HfTa4MoSi4 (P4/m)

This crystal was modelled from Hf5MoSi4 (P4/m; itself a constructed crystal) by replacing 80% of the Hf by Ti in an ordered pattern, then replacing Ti by Ta.

Structure relaxed by r2SCAN in the program VASP. Relaxed separately: the machine-learned potential MACE-MPA-0.

Computing times, on virtual CPUs of a shared Intel Xeon server
Method | k-points | One run
r2SCAN (VASP) | 5×5×10 | not given
r2SCAN (GPAW) | 5×5×10 | 2.2 min on 8 CPUs
TPSS (VASP) | 5×5×10 | not given
MACE-MPA-0 | n/a | under 1 s on 1 CPU
PBEsol+DMFT (w2dynamics) | 10×6×6 | not given
One run is the wall time to compute the 10-atom cell from scratch, at fixed geometry with those k-points, plus any analysis of its bands, orbitals and charges, which differs between methods. DMFT's k-points and times are for primitive cells, which can have fewer atoms, and one run covers its bands and all the iterations of its loop.

The density of states is a broadened average over interpolated bands, and can be 20% or more from the value at the Fermi level itself.

The crystal is tetragonal, P4/m (No. 83), with a = 6.705 Å, c = 3.496 Å. Its sites are Si 4j (0.377, 0.133, 0); Mo 1c (1/2, 1/2, 0); Hf 1a (0, 0, 0); Ta 4k (0.171, 0.331, 1/2).

At 0 K, MACE-MPA-0 finds no imaginary vibration in a supercell of 20 atoms.

Method | Formation energy (eV/atom) | Volume per atom (Å³) | Bulk modulus (GPa) | Density of states at E_F (states/eV per atom)
r2SCAN | −0.571 | 15.71 | n/a | 0.55
MACE-MPA-0 | −0.565 | 15.43 | 219 | n/a

It has no band gap in r2SCAN, and the states at the Fermi level are mainly Ta d and Mo d. Dynamical mean-field theory (PBEsol+DMFT in w2dynamics; U = 3.2 eV and J = 0.53 eV on Mo d) describes the paramagnet at 600 K. Such results depend on U and J. The paramagnet is a Fermi liquid. It has a mass enhancement of 1.1 and no large unscreened d moment.